Relaxed structures: P63/mmc PdTe(10-10) on P63/mmc LaSeF(10-10)

3 cells of PdTe(10-10) on 2 of LaSeF(10-10), with [1-210] along [1-210]; the film is strained by +0.9% and −4.3% in the plane and +2.0% along its normal. The learned potential PET-MAD placed the film on the substrate, for up to three pairs of terminations. DFT then relaxed up to 6 Å on each side of the interface, with the rest of the substrate held and the rest of the film rigid, and the same atoms of each slab alone.

The interface (20 F, 20 La, 24 Pd, 20 Se and 24 Te atoms), relaxed in r2SCAN+rVV10:
108
Lattice="4.2054 0 0 0 16.3861 0 0 0 48" pbc="T T F"
F 0 2.047 6.867
F 0 10.24 6.867
La 2.102 2.048 8.078
La 2.102 10.241 8.078
Se 0.001 4.127 9.234
Se 0 8.161 9.235
Se 0.001 12.32 9.234
Se 0 16.354 9.235
F 2.104 2.046 10.437
La 2.102 6.142 10.428
F 2.104 10.239 10.437
La 2.102 14.335 10.428
La 0.001 2.049 11.646
La 0.001 10.242 11.646
F 0.001 6.142 11.67
F 0.001 14.335 11.67
Se 2.099 4.101 12.869
Se 2.099 8.185 12.868
Se 2.099 12.294 12.869
Se 2.099 16.378 12.868
F 0 2.048 14.083
La 0 6.145 14.083
F 0 10.241 14.083
La 0 14.338 14.083
La 2.103 2.048 15.297
F 2.103 6.145 15.297
La 2.103 10.241 15.297
F 2.103 14.338 15.297
Se 0 0 16.511
Se 0 4.096 16.511
Se 0 8.193 16.511
Se 0 12.29 16.511
F 2.103 2.048 17.725
La 2.103 6.145 17.725
F 2.103 10.241 17.725
La 2.103 14.338 17.725
La 0 2.048 18.939
F 0 6.145 18.939
La 0 10.241 18.939
F 0 14.338 18.939
Se 2.1 4.102 20.148
Se 2.1 16.382 20.147
Se 2.1 8.209 20.176
Se 2.1 12.274 20.175
F 4.201 2.05 21.316
La 4.198 6.153 21.375
F 4.202 10.242 21.409
La 4.197 14.331 21.373
La 2.096 2.05 22.536
F 2.093 6.132 22.578
La 2.097 10.243 22.638
F 2.093 14.352 22.575
Se 4.194 0.091 23.762
Se 4.195 4.009 23.767
Se 4.195 8.191 23.89
Se 4.194 12.294 23.887
La 2.079 6.022 24.936
La 2.078 14.466 24.931
F 4.165 5.894 26.179
F 4.164 14.596 26.173
Te 1.952 2.077 27.657
Te 2.007 7.742 27.866
Te 2.004 12.791 27.878
Pd 4.043 0.717 28.87
Pd 4.064 3.437 28.87
Pd 4.069 6.19 28.969
Pd 4.053 14.349 28.973
Pd 4.112 8.922 29.057
Pd 4.112 11.615 29.07
Te 1.964 4.768 29.993
Te 1.949 15.774 29.994
Te 2.006 10.267 30.183
Te 4.066 2.078 31.38
Te 4.071 7.476 31.434
Te 4.069 13.067 31.439
Pd 1.958 0.718 32.525
Pd 1.96 3.441 32.524
Pd 1.964 6.157 32.554
Pd 1.964 8.899 32.599
Pd 1.962 11.645 32.598
Pd 1.963 14.388 32.555
Te 4.066 4.811 33.794
Te 4.066 10.273 33.794
Te 4.066 15.735 33.794
Te 1.963 2.08 35.022
Te 1.963 7.542 35.022
Te 1.963 13.004 35.022
Pd 4.063 0.717 36.249
Pd 4.069 3.439 36.25
Pd 4.063 6.179 36.249
Pd 4.069 8.901 36.25
Pd 4.063 11.641 36.249
Pd 4.069 14.363 36.25
Te 1.964 4.808 37.415
Te 1.964 10.27 37.415
Te 1.964 15.732 37.415
Te 4.072 2.072 38.799
Te 4.072 7.534 38.799
Te 4.072 12.996 38.799
Pd 1.971 0.691 39.867
Pd 1.973 3.447 39.865
Pd 1.971 6.153 39.867
Pd 1.973 8.909 39.865
Pd 1.971 11.615 39.867
Pd 1.973 14.371 39.865
Te 4.074 4.801 41.094
Te 4.074 10.263 41.094
Te 4.074 15.726 41.094

The strained slab of P63/mmc PdTe(10-10) alone (24 Pd and 24 Te atoms), relaxed in r2SCAN+rVV10:
48
Lattice="4.2054 0 0 0 16.3861 0 0 0 26.88" pbc="T T F"
Te 1.937 2.082 6.808
Te 1.936 7.542 6.808
Te 1.933 13.004 6.81
Pd 4.038 0.723 8.004
Pd 4.041 3.444 7.998
Pd 4.04 6.185 8.005
Pd 4.038 8.907 7.996
Pd 4.035 11.647 8.008
Pd 4.038 14.369 7.999
Te 1.937 4.814 9.073
Te 1.933 10.275 9.073
Te 1.935 15.739 9.073
Te 4.035 2.089 10.461
Te 4.034 7.55 10.461
Te 4.035 13.012 10.462
Pd 1.931 0.722 11.587
Pd 1.932 3.46 11.587
Pd 1.931 6.184 11.589
Pd 1.931 8.922 11.584
Pd 1.932 11.646 11.59
Pd 1.932 14.384 11.587
Te 4.034 4.826 12.827
Te 4.034 10.288 12.827
Te 4.034 15.75 12.827
Te 1.931 2.095 14.054
Te 1.931 7.557 14.054
Te 1.931 13.019 14.054
Pd 4.032 0.732 15.282
Pd 4.037 3.454 15.283
Pd 4.032 6.194 15.282
Pd 4.037 8.915 15.283
Pd 4.032 11.656 15.282
Pd 4.037 14.377 15.283
Te 1.932 4.823 16.448
Te 1.932 10.285 16.448
Te 1.932 15.747 16.448
Te 4.04 2.087 17.832
Te 4.04 7.549 17.832
Te 4.04 13.011 17.832
Pd 1.939 0.706 18.9
Pd 1.941 3.462 18.897
Pd 1.939 6.168 18.9
Pd 1.941 8.924 18.897
Pd 1.939 11.63 18.9
Pd 1.941 14.386 18.897
Te 4.042 4.816 20.126
Te 4.042 10.278 20.126
Te 4.042 15.74 20.126
